Relaxed structures from a DFT study of F at the Σ3 (112)[1-10] symmetric tilt grain boundary in fcc Cu

They can include metastable forms and reference structures, such as a clean host or a free molecule. Learned potentials proposed many of the starting structures, and made any amorphous part.

A periodic cell (231 Cu and 1 F atoms), relaxed in r2SCAN with the first 20 atoms held:
232
Lattice="5.0567 6.1932 0 -5.0567 6.1932 0 0 0 42.5377" pbc="T T T"
Cu 0 0.061 0.922
Cu -1.264 4.151 0.874
Cu 1.264 4.15 0.874
Cu -2.528 6.254 0.922
Cu 0 6.254 0.922
Cu 2.528 6.254 0.922
Cu -1.264 10.344 0.874
Cu 1.264 10.344 0.874
Cu -2.529 3.63 40.982
Cu 0 3.63 40.982
Cu 2.529 3.63 40.982
Cu 0 9.823 40.982
Cu -3.793 5.758 41.424
Cu -1.264 5.758 41.424
Cu 1.264 5.758 41.424
Cu 3.793 5.758 41.424
Cu -1.264 1.926 42.401
Cu 1.264 1.926 42.401
Cu -1.264 8.119 42.401
Cu 1.264 8.119 42.401
Cu 0.001 2.328 2.023
Cu -2.527 8.521 2.023
Cu 0.002 8.521 2.023
Cu 2.53 8.521 2.023
Cu -3.791 6.579 2.956
Cu -1.263 6.579 2.956
Cu 1.266 6.579 2.956
Cu 3.794 6.579 2.956
Cu -2.525 4.494 3.235
Cu 0.003 4.494 3.235
Cu 2.531 4.494 3.235
Cu 0.003 10.687 3.235
Cu -1.262 2.532 4.207
Cu 1.267 2.532 4.207
Cu -1.262 8.725 4.206
Cu 1.266 8.725 4.207
Cu 0.001 0.482 5.027
Cu -2.527 6.675 5.028
Cu 0.001 6.675 5.028
Cu 2.53 6.675 5.027
Cu -1.263 4.611 5.552
Cu 1.265 4.611 5.552
Cu -1.263 10.804 5.552
Cu 1.265 10.804 5.552
Cu 0.001 2.576 6.392
Cu -2.527 8.769 6.393
Cu 0 8.769 6.392
Cu 2.529 8.769 6.392
Cu -3.794 6.698 7.153
Cu -1.265 6.698 7.153
Cu 1.264 6.698 7.153
Cu 3.792 6.698 7.153
Cu -2.53 4.637 7.796
Cu -0.002 4.638 7.796
Cu 2.526 4.637 7.796
Cu -0.002 10.831 7.796
Cu -1.266 2.584 8.576
Cu 1.262 2.583 8.576
Cu -1.266 8.777 8.578
Cu 1.262 8.777 8.576
Cu -0.004 0.516 9.315
Cu -2.532 6.709 9.314
Cu -0.003 6.71 9.314
Cu 2.526 6.709 9.315
Cu -1.269 4.649 10.006
Cu 1.26 4.649 10.006
Cu 3.788 4.649 10.007
Cu 1.26 10.842 10.005
Cu -0.004 2.589 10.761
Cu -2.533 8.783 10.763
Cu -0.004 8.783 10.763
Cu 2.524 8.783 10.761
Cu -3.798 6.719 11.491
Cu -1.27 6.72 11.49
Cu 1.259 6.718 11.491
Cu 3.787 6.718 11.493
Cu -2.535 4.656 12.199
Cu -0.006 4.656 12.199
Cu 2.522 4.656 12.199
Cu -0.006 10.849 12.2
Cu -1.271 2.595 12.95
Cu 1.256 2.595 12.954
Cu -1.271 8.788 12.953
Cu 1.259 8.787 12.954
Cu -0.007 0.533 13.674
Cu -2.536 6.726 13.671
Cu -0.008 6.726 13.671
Cu 2.52 6.726 13.674
Cu -3.8 4.661 14.385
Cu -1.273 4.661 14.384
Cu 1.255 4.661 14.385
Cu 3.784 4.663 14.384
Cu -0.013 2.601 15.155
Cu -2.538 8.793 15.151
Cu -0.008 8.793 15.152
Cu 2.524 8.794 15.155
Cu -1.274 6.733 15.85
Cu -3.802 6.734 15.851
Cu 1.254 6.734 15.851
Cu 3.783 6.739 15.855
Cu -2.536 4.666 16.564
Cu -0.013 4.666 16.564
Cu 2.518 4.668 16.559
Cu -0.01 10.861 16.559
Cu -1.275 2.605 17.396
Cu 1.24 2.606 17.358
Cu -1.275 8.795 17.359
Cu 1.266 8.799 17.359
Cu -0.012 0.553 18.024
Cu -2.542 6.746 18.016
Cu -0.009 6.746 18.016
Cu 2.517 6.746 18.024
Cu -3.8 4.666 18.722
Cu -1.276 4.663 18.735
Cu 1.248 4.665 18.722
Cu 3.781 4.659 18.717
Cu -2.566 8.836 19.592
Cu 0.013 8.836 19.593
Cu -0.021 2.627 19.709
Cu 2.524 8.82 19.708
Cu -3.788 6.706 20.149
Cu -1.276 6.729 20.135
Cu 1.234 6.706 20.148
Cu 3.78 6.663 20.148
Cu 1.238 4.33 21.113
Cu -1.277 4.362 21.126
Cu -1.277 10.465 21.091
Cu 1.264 10.524 21.113
Cu -1.278 2.09 22.129
Cu 1.19 2.09 22.114
Cu 1.312 8.283 22.112
Cu 2.516 6.148 22.174
Cu -2.523 6.234 22.188
Cu -0.031 6.235 22.188
Cu -0.014 12.341 22.174
F -1.28 8.649 22.292
Cu -2.535 3.928 23.283
Cu -0.023 3.929 23.283
Cu 2.472 3.882 23.33
Cu 0.026 10.072 23.329
Cu 3.778 5.841 24.212
Cu -3.804 5.861 24.206
Cu -1.279 5.857 24.232
Cu 1.247 5.862 24.207
Cu -0.016 1.759 24.509
Cu 2.514 7.952 24.51
Cu -2.564 7.913 24.673
Cu 0.005 7.913 24.676
Cu -1.279 3.725 25.49
Cu 1.242 3.733 25.497
Cu -1.28 9.919 25.508
Cu 1.256 9.926 25.498
Cu -2.545 5.795 26.308
Cu -0.011 5.795 26.309
Cu 2.514 5.797 26.297
Cu -0.014 11.991 26.297
Cu -1.277 1.663 26.846
Cu 1.234 1.667 26.889
Cu -1.277 7.861 26.9
Cu 1.268 7.86 26.89
Cu -2.537 3.708 27.684
Cu -0.017 3.708 27.684
Cu 2.511 3.713 27.692
Cu -0.008 9.906 27.692
Cu -3.804 5.78 28.442
Cu -1.276 5.78 28.445
Cu 1.252 5.78 28.442
Cu 3.781 5.779 28.435
Cu -0.016 1.647 29.104
Cu -2.542 7.841 29.11
Cu -0.008 7.841 29.11
Cu 2.524 7.84 29.105
Cu -1.274 3.704 29.873
Cu 1.25 3.704 29.875
Cu -1.275 9.896 29.873
Cu 1.257 9.898 29.875
Cu -2.538 5.769 30.612
Cu -0.009 5.769 30.612
Cu 2.52 5.769 30.607
Cu -0.01 11.962 30.607
Cu -1.272 1.638 31.312
Cu 1.254 1.637 31.309
Cu -1.272 7.829 31.31
Cu 1.258 7.83 31.309
Cu -2.535 3.697 32.062
Cu -0.009 3.697 32.062
Cu 2.52 3.696 32.06
Cu -0.008 9.889 32.06
Cu -3.8 5.759 32.788
Cu -1.271 5.759 32.79
Cu 1.258 5.759 32.788
Cu 3.786 5.759 32.787
Cu -0.006 1.629 33.5
Cu -2.534 7.822 33.499
Cu -0.006 7.822 33.499
Cu 2.522 7.822 33.5
Cu -1.27 3.689 34.255
Cu 1.259 3.689 34.253
Cu -1.27 9.883 34.252
Cu 1.259 9.883 34.253
Cu -2.533 5.75 34.97
Cu -0.004 5.751 34.97
Cu 2.524 5.751 34.969
Cu -0.005 11.944 34.969
Cu -1.268 1.622 35.682
Cu 1.261 1.622 35.682
Cu -1.268 7.816 35.682
Cu 1.26 7.816 35.682
Cu -2.532 3.682 36.457
Cu -0.003 3.682 36.457
Cu 2.525 3.682 36.456
Cu -0.003 9.876 36.457
Cu -3.795 5.739 37.146
Cu -1.266 5.739 37.146
Cu 1.262 5.739 37.147
Cu 3.79 5.739 37.147
Cu -0.001 1.615 37.854
Cu -2.529 7.809 37.855
Cu -0.001 7.809 37.855
Cu 2.527 7.809 37.854
Cu -1.265 3.673 38.681
Cu 1.263 3.673 38.682
Cu -1.265 9.867 38.681
Cu 1.263 9.867 38.682
Cu -2.528 5.724 39.307
Cu 0 5.725 39.307
Cu 2.528 5.724 39.307
Cu 0 11.917 39.307
Cu -1.263 1.609 40.013
Cu 1.265 1.608 40.014
Cu -1.263 7.801 40.014
Cu 1.266 7.801 40.014

A periodic cell (231 Cu and 1 F atoms), relaxed in r2SCAN with the first 20 atoms held:
232
Lattice="5.0567 6.1932 0 -5.0567 6.1932 0 0 0 42.5377" pbc="T T T"
Cu 0 0.061 0.922
Cu -1.264 4.151 0.874
Cu 1.264 4.15 0.874
Cu -2.528 6.254 0.922
Cu 0 6.254 0.922
Cu 2.528 6.254 0.922
Cu -1.264 10.344 0.874
Cu 1.264 10.344 0.874
Cu -2.529 3.63 40.982
Cu 0 3.63 40.982
Cu 2.529 3.63 40.982
Cu 0 9.823 40.982
Cu -3.793 5.758 41.424
Cu -1.264 5.758 41.424
Cu 1.264 5.758 41.424
Cu 3.793 5.758 41.424
Cu -1.264 1.926 42.401
Cu 1.264 1.926 42.401
Cu -1.264 8.119 42.401
Cu 1.264 8.119 42.401
Cu 0.001 2.328 2.026
Cu -2.527 8.521 2.026
Cu 0.002 8.521 2.026
Cu 2.53 8.521 2.026
Cu -3.791 6.577 2.958
Cu -1.262 6.577 2.958
Cu 1.266 6.576 2.958
Cu 3.794 6.577 2.958
Cu -2.525 4.491 3.243
Cu 0.003 4.491 3.243
Cu 2.532 4.491 3.242
Cu 0.004 10.684 3.242
Cu -1.262 2.527 4.213
Cu 1.267 2.527 4.213
Cu -1.261 8.72 4.213
Cu 1.267 8.72 4.213
Cu 0.002 0.475 5.033
Cu -2.526 6.668 5.032
Cu 0.002 6.668 5.032
Cu 2.53 6.668 5.033
Cu -1.263 4.604 5.563
Cu 1.265 4.604 5.562
Cu -1.263 10.797 5.561
Cu 1.265 10.797 5.562
Cu 0.001 2.568 6.401
Cu -2.527 8.761 6.401
Cu 0.001 8.761 6.402
Cu 2.529 8.761 6.401
Cu -3.793 6.69 7.161
Cu -1.264 6.689 7.161
Cu 1.264 6.69 7.161
Cu 3.792 6.69 7.162
Cu -2.53 4.629 7.808
Cu -0.002 4.629 7.808
Cu 2.527 4.629 7.808
Cu -0.002 10.822 7.808
Cu -1.266 2.574 8.588
Cu 1.263 2.574 8.588
Cu -1.266 8.768 8.589
Cu 1.263 8.768 8.588
Cu -0.002 0.507 9.326
Cu -2.531 6.7 9.326
Cu -0.003 6.7 9.326
Cu 2.525 6.7 9.326
Cu -1.268 4.639 10.02
Cu 1.261 4.639 10.02
Cu -1.268 10.832 10.019
Cu 1.26 10.832 10.02
Cu -0.004 2.579 10.777
Cu -2.533 8.773 10.777
Cu -0.003 8.772 10.777
Cu 2.525 8.772 10.777
Cu -3.797 6.709 11.507
Cu -1.269 6.709 11.506
Cu 1.259 6.709 11.507
Cu 3.788 6.709 11.506
Cu -2.535 4.646 12.214
Cu -0.005 4.646 12.214
Cu 2.523 4.645 12.215
Cu -0.006 10.838 12.215
Cu -1.27 2.584 12.971
Cu 1.258 2.584 12.973
Cu -1.27 8.777 12.97
Cu 1.259 8.777 12.972
Cu -0.007 0.521 13.69
Cu -2.534 6.715 13.692
Cu -0.008 6.715 13.692
Cu 2.522 6.715 13.69
Cu -1.272 4.65 14.399
Cu 3.785 4.65 14.403
Cu 1.257 4.651 14.401
Cu 1.256 10.844 14.401
Cu -0.008 2.588 15.177
Cu -2.536 8.782 15.176
Cu -0.009 8.782 15.176
Cu 2.521 8.782 15.177
Cu -3.802 6.725 15.871
Cu -1.273 6.724 15.876
Cu 1.256 6.725 15.87
Cu 3.784 6.724 15.87
Cu -2.539 4.655 16.574
Cu -0.008 4.655 16.575
Cu 2.519 4.654 16.579
Cu -0.009 10.847 16.579
Cu -1.274 2.595 17.403
Cu 1.254 2.596 17.401
Cu -1.274 8.784 17.402
Cu 1.254 8.789 17.401
Cu -0.011 0.541 18.038
Cu -2.544 6.738 18.041
Cu -0.004 6.738 18.041
Cu 2.519 6.734 18.037
Cu 3.782 4.648 18.74
Cu -3.802 4.657 18.744
Cu -1.275 4.666 18.728
Cu 1.252 4.658 18.744
Cu -0.011 2.638 19.696
Cu -2.542 8.826 19.706
Cu -0.008 8.826 19.706
Cu 2.517 8.832 19.696
Cu -3.81 6.697 20.166
Cu -1.274 6.712 20.155
Cu 1.261 6.697 20.166
Cu 3.782 6.675 20.159
Cu 1.261 4.325 21.14
Cu -1.275 4.375 21.107
Cu -1.275 10.517 21.14
Cu 1.246 10.519 21.14
Cu -1.278 2.147 22
Cu 1.235 2.09 22.144
Cu -1.278 8.3 22.138
Cu 1.266 8.284 22.141
Cu -2.541 6.196 22.193
Cu -0.011 6.196 22.194
Cu 2.518 6.174 22.208
Cu -0.013 12.368 22.207
Cu -2.529 3.902 23.286
Cu -0.026 3.903 23.286
Cu 2.514 3.913 23.3
Cu -0.011 10.106 23.299
F 3.777 6.332 24.103
Cu -3.762 5.847 24.226
Cu 1.206 5.847 24.227
Cu -1.278 5.86 24.228
Cu -2.535 7.953 24.518
Cu -0.023 7.954 24.517
Cu 0.029 1.778 24.558
Cu 2.468 7.973 24.56
Cu -1.279 3.715 25.495
Cu 1.257 3.728 25.48
Cu -1.279 9.93 25.467
Cu 1.241 9.921 25.481
Cu -2.545 5.783 26.306
Cu -0.013 5.784 26.306
Cu 2.52 5.768 26.282
Cu -0.02 11.961 26.282
Cu 1.237 1.648 26.842
Cu -1.279 7.848 26.839
Cu 1.262 7.841 26.841
Cu -1.279 1.657 26.881
Cu -2.543 3.696 27.68
Cu -0.013 3.696 27.68
Cu 2.517 3.695 27.66
Cu -0.016 9.888 27.66
Cu -3.81 5.769 28.432
Cu -1.277 5.768 28.431
Cu 1.256 5.769 28.431
Cu 3.78 5.774 28.418
Cu -0.009 1.639 29.1
Cu -2.541 7.831 29.078
Cu -0.011 7.831 29.078
Cu 2.515 7.832 29.099
Cu -1.275 9.888 29.85
Cu -1.275 3.692 29.867
Cu 1.258 3.693 29.857
Cu 1.249 9.886 29.858
Cu -2.54 5.76 30.596
Cu -0.009 5.76 30.595
Cu 2.521 5.759 30.595
Cu -0.012 11.953 30.596
Cu -1.273 1.628 31.3
Cu 1.258 1.629 31.297
Cu -1.273 7.822 31.289
Cu 1.253 7.821 31.297
Cu -2.539 3.689 32.05
Cu -0.007 3.689 32.05
Cu 2.521 3.689 32.047
Cu -0.01 9.882 32.046
Cu -3.801 5.752 32.778
Cu -1.272 5.753 32.776
Cu 1.257 5.752 32.777
Cu 3.785 5.751 32.779
Cu -0.006 1.622 33.49
Cu -2.534 7.816 33.489
Cu -0.008 7.816 33.488
Cu 2.522 7.815 33.489
Cu -1.27 3.684 34.242
Cu 1.259 3.683 34.244
Cu -1.27 9.877 34.243
Cu 1.257 9.876 34.244
Cu -2.533 5.746 34.961
Cu -0.005 5.746 34.961
Cu 2.523 5.746 34.962
Cu -0.005 11.939 34.962
Cu -1.269 1.618 35.675
Cu 1.26 1.618 35.674
Cu -1.268 7.811 35.675
Cu 1.26 7.811 35.674
Cu -2.532 3.679 36.449
Cu -0.004 3.679 36.449
Cu 2.525 3.679 36.45
Cu -0.004 9.872 36.45
Cu -3.795 5.736 37.141
Cu -1.267 5.736 37.141
Cu 1.262 5.736 37.141
Cu 3.79 5.736 37.141
Cu -0.002 1.613 37.85
Cu -2.53 7.806 37.85
Cu -0.001 7.806 37.849
Cu 2.527 7.806 37.85
Cu -1.265 3.671 38.677
Cu 1.263 3.672 38.677
Cu -1.265 9.865 38.678
Cu 1.263 9.865 38.677
Cu -2.529 5.723 39.305
Cu 0 5.723 39.304
Cu 2.528 5.723 39.305
Cu -0.001 11.916 39.305
Cu -1.264 1.608 40.011
Cu 1.265 1.608 40.011
Cu -1.263 7.801 40.011
Cu 1.265 7.801 40.011

A slab (232 Cu and 1 F atoms), relaxed in r2SCAN with the first 20 atoms held:
233
Lattice="5.0567 6.1932 0 -5.0567 6.1932 0 0 0 54.39" pbc="T T F"
Cu -2.526 3.67 26.237
Cu 0.003 3.67 26.237
Cu 2.531 3.67 26.237
Cu 0.003 9.863 26.237
Cu -3.79 5.796 26.675
Cu -1.262 5.796 26.675
Cu 1.267 5.796 26.675
Cu 3.795 5.796 26.675
Cu -1.262 1.969 27.656
Cu 1.267 1.969 27.656
Cu -1.262 8.162 27.656
Cu 1.267 8.162 27.656
Cu 0.003 0.103 28.703
Cu -1.262 4.193 28.675
Cu 1.267 4.193 28.675
Cu -2.526 6.297 28.703
Cu 0.003 6.297 28.703
Cu 2.531 6.297 28.703
Cu -1.262 10.386 28.675
Cu 1.267 10.386 28.675
Cu -1.268 3.775 6.471
Cu 1.261 3.775 6.471
Cu -1.268 9.968 6.471
Cu 1.261 9.968 6.471
Cu -2.532 5.802 7.099
Cu -0.004 5.802 7.099
Cu 2.525 5.802 7.099
Cu -0.004 11.995 7.099
Cu -1.269 1.652 7.754
Cu 1.26 1.652 7.754
Cu -1.269 7.845 7.754
Cu 1.26 7.845 7.754
Cu -2.533 3.704 8.554
Cu -0.004 3.704 8.554
Cu 2.524 3.704 8.554
Cu -0.004 9.897 8.554
Cu -3.797 5.804 9.266
Cu -1.268 5.804 9.266
Cu 1.26 5.804 9.266
Cu 3.788 5.804 9.266
Cu -0.003 1.667 9.985
Cu -2.532 7.861 9.985
Cu -0.003 7.861 9.985
Cu 2.525 7.86 9.985
Cu -1.267 3.736 10.724
Cu 1.262 3.736 10.724
Cu -1.267 9.93 10.724
Cu 1.262 9.93 10.724
Cu -2.53 5.801 11.454
Cu -0.001 5.801 11.454
Cu 2.527 5.801 11.454
Cu -0.001 11.994 11.454
Cu -1.265 1.67 12.178
Cu 1.263 1.67 12.178
Cu -1.265 7.864 12.178
Cu 1.263 7.864 12.178
Cu -2.53 3.734 12.913
Cu -0.001 3.734 12.913
Cu 2.527 3.734 12.913
Cu -0.001 9.927 12.913
Cu -3.793 5.798 13.645
Cu -1.265 5.798 13.645
Cu 1.263 5.798 13.645
Cu 3.792 5.798 13.645
Cu 0 1.668 14.371
Cu -2.528 7.861 14.371
Cu 0 7.861 14.371
Cu 2.529 7.861 14.371
Cu -1.263 3.731 15.102
Cu 1.265 3.731 15.102
Cu -1.263 9.924 15.102
Cu 1.265 9.924 15.102
Cu -2.527 5.793 15.833
Cu 0.001 5.793 15.833
Cu 2.53 5.793 15.833
Cu 0.001 11.987 15.833
Cu -1.263 1.664 16.56
Cu 1.266 1.664 16.56
Cu -1.263 7.857 16.56
Cu 1.266 7.857 16.56
Cu -2.527 3.727 17.296
Cu 0.001 3.727 17.296
Cu 2.53 3.727 17.296
Cu 0.001 9.92 17.296
Cu -3.79 5.788 18.023
Cu -1.262 5.788 18.023
Cu 1.267 5.788 18.023
Cu 3.795 5.788 18.023
Cu 0.003 1.66 18.746
Cu -2.525 7.853 18.746
Cu 0.003 7.853 18.746
Cu 2.532 7.853 18.746
Cu -1.261 3.723 19.495
Cu 1.267 3.723 19.495
Cu -1.261 9.916 19.495
Cu 1.267 9.916 19.495
Cu -2.525 5.784 20.21
Cu 0.003 5.784 20.21
Cu 2.532 5.784 20.21
Cu 0.003 11.977 20.21
Cu -1.261 1.656 20.929
Cu 1.268 1.656 20.929
Cu -1.261 7.849 20.929
Cu 1.268 7.849 20.929
Cu -2.525 3.717 21.702
Cu 0.004 3.717 21.702
Cu 2.532 3.717 21.702
Cu 0.004 9.911 21.702
Cu -3.788 5.775 22.392
Cu -1.26 5.775 22.392
Cu 1.268 5.775 22.392
Cu 3.797 5.775 22.392
Cu 0.005 1.652 23.104
Cu -2.523 7.846 23.105
Cu 0.005 7.846 23.104
Cu 2.533 7.846 23.104
Cu -1.26 3.711 23.931
Cu 1.269 3.711 23.931
Cu -1.26 9.905 23.931
Cu 1.269 9.905 23.931
Cu -2.524 5.763 24.555
Cu 0.005 5.763 24.555
Cu 2.533 5.763 24.555
Cu 0.004 11.956 24.555
Cu -1.258 1.648 25.266
Cu 1.27 1.648 25.266
Cu -1.258 7.841 25.266
Cu 1.27 7.841 25.266
Cu 0.005 2.365 29.818
Cu -2.524 8.559 29.819
Cu 0.005 8.559 29.819
Cu 2.533 8.559 29.818
Cu -3.787 6.611 30.743
Cu -1.259 6.611 30.743
Cu 1.27 6.611 30.743
Cu 3.798 6.611 30.743
Cu -2.522 4.528 31.036
Cu 0.007 4.527 31.036
Cu 2.536 4.528 31.036
Cu 0.007 10.721 31.038
Cu -1.257 2.562 32.004
Cu 1.271 2.562 32.004
Cu -1.257 8.755 32.004
Cu 1.271 8.755 32.004
Cu 0.006 0.51 32.82
Cu -2.522 6.704 32.819
Cu 0.006 6.704 32.82
Cu 2.535 6.704 32.819
Cu -3.786 4.64 33.354
Cu -1.258 4.64 33.353
Cu 1.27 4.64 33.353
Cu -1.258 10.834 33.355
Cu 0.006 2.606 34.192
Cu -2.522 8.799 34.192
Cu 0.006 8.799 34.191
Cu 2.535 8.799 34.192
Cu -3.786 6.728 34.949
Cu -1.259 6.729 34.95
Cu 1.27 6.729 34.949
Cu 3.798 6.729 34.949
Cu -2.523 4.668 35.599
Cu 0.005 4.669 35.599
Cu 2.533 4.668 35.599
Cu 0.005 10.862 35.599
Cu -1.259 2.615 36.379
Cu 1.268 2.615 36.379
Cu -1.26 8.808 36.377
Cu 1.269 8.808 36.377
Cu 0.004 0.548 37.114
Cu -2.525 6.741 37.116
Cu 0.004 6.741 37.114
Cu 2.533 6.741 37.116
Cu -3.789 4.681 37.811
Cu -1.261 4.681 37.813
Cu 1.267 4.681 37.813
Cu 3.795 4.681 37.811
Cu 0.003 2.621 38.566
Cu -2.524 8.815 38.563
Cu 0.004 8.814 38.563
Cu 2.531 8.815 38.563
Cu -1.261 6.75 39.296
Cu 1.267 6.75 39.296
Cu -3.791 6.751 39.297
Cu 3.797 6.751 39.297
Cu -2.526 4.689 40.011
Cu 0.002 4.689 40.013
Cu 2.53 4.689 40.012
Cu 0.002 10.882 40.008
Cu -1.265 2.627 40.749
Cu 1.268 2.627 40.749
Cu -1.262 8.821 40.749
Cu 1.265 8.821 40.749
Cu 0.001 0.562 41.489
Cu -2.528 6.756 41.48
Cu 0.001 6.756 41.484
Cu 2.529 6.756 41.48
Cu -3.793 4.695 42.205
Cu -1.264 4.695 42.21
Cu 1.266 4.694 42.209
Cu 3.796 4.695 42.205
Cu 0.001 2.631 42.931
Cu -2.525 8.825 42.938
Cu 0.001 8.824 42.938
Cu 2.527 8.825 42.938
Cu -3.785 6.761 43.679
Cu -1.264 6.761 43.674
Cu 1.264 6.761 43.674
Cu 3.784 6.761 43.679
Cu -2.536 4.697 44.399
Cu -0.001 4.7 44.4
Cu 2.534 4.697 44.399
Cu -0.001 10.887 44.4
Cu -1.264 2.634 45.11
Cu 1.261 2.634 45.11
Cu -1.267 8.826 45.12
Cu 1.263 8.826 45.12
Cu -0.002 0.535 45.827
Cu -2.503 6.731 45.876
Cu -0.002 6.73 45.874
Cu 2.499 6.731 45.876
Cu -3.793 4.682 46.635
Cu -1.273 4.667 46.602
Cu 1.269 4.668 46.602
Cu 3.789 4.682 46.635
Cu -0.001 8.827 47.25
Cu -0.002 2.645 47.275
Cu -2.529 8.82 47.272
Cu 2.526 8.82 47.272
Cu -3.819 6.809 47.917
Cu 3.816 6.809 47.917
Cu -1.332 6.765 48.024
Cu 1.328 6.766 48.023
F -0.002 6.531 49.391
